Crystal record: Cs4Se2Te3S (P1)

This crystal was built from Cs2SeS2 (Cmc21; itself a constructed crystal) by replacing 75% of the S by Te in an ordered pattern.

Method
Structure relaxed by HSE06 in the program VASP. Relaxed separately: r2SCAN (VASP).

Computing times, on virtual CPUs of a shared AMD EPYC server
Method | k-points | One run
HSE06 (VASP) | 3×3×2 | 5.1 min on 12 CPUs
r2SCAN (VASP) | 4×4×3 | 4.3 min on 4 CPUs
rSCAN (VASP) | 4×4×3 | 9.6 min on 2 CPUs
HSEsol (VASP) | 2×2×2 | 3.5 min on 6 CPUs
One run is the wall time to compute the 10-atom cell from scratch, at fixed geometry with those k-points, plus any analysis of its bands, orbitals and charges, which differs between methods. Semilocal runs correct the energies, forces and stresses of HSE06 (VASP) for a coarse k-mesh, and a single run's time leaves them out.

Spin-orbit coupling is left out of the properties listed below, though the crystal holds Te. The formation energy's elemental references include the S8 molecule. The HSE06 k-mesh is coarse, which can put its gap about 0.05 eV off.

Structure
{"space_group": "P1 (No. 1)", "abc_angstrom": [7.432, 7.468, 8.63], "angles": [91.13, 91.79, 111.03], "sites": [["Te", "1a", 0.4197, 0.0981, 0.6501], ["Te", "1a", 0.5875, 0.9087, 0.1518], ["S", "1a", 0.8734, 0.5533, 0.6736], ["Te", "1a", 0.1026, 0.4136, 0.1544], ["Se", "1a", 0.7091, 0.3169, 0.8223], ["Se", "1a", 0.3111, 0.7106, 0.3201], ["Cs", "1a", 0.9103, 0.1029, 0.5248], ["Cs", "1a", 0.0825, 0.888, 0.0019], ["Cs", "1a", 0.6114, 0.4187, 0.2902], ["Cs", "1a", 0.3923, 0.5892, 0.7653]]}

Stability
At 0 K, the machine-learned potential MACE-MPA-0 finds no imaginary vibration in a supercell of 80 atoms. Its HSE06 energy of mixing from Cs2SeS2 and Cs2SeTe2 in the Cmc21 structure is +11 meV/atom.

Properties
Band gap (eV): HSE06 gives 1.42, r2SCAN gives 0.76
Formation energy (eV/atom): HSE06 gives −0.842, r2SCAN gives −0.913
Volume per atom (Å³): HSE06 gives 44.66, r2SCAN gives 43.51

In HSE06 the gap is indirect. PBEsol in the program GPAW disagrees on the volume per atom, giving 39.50 Å³.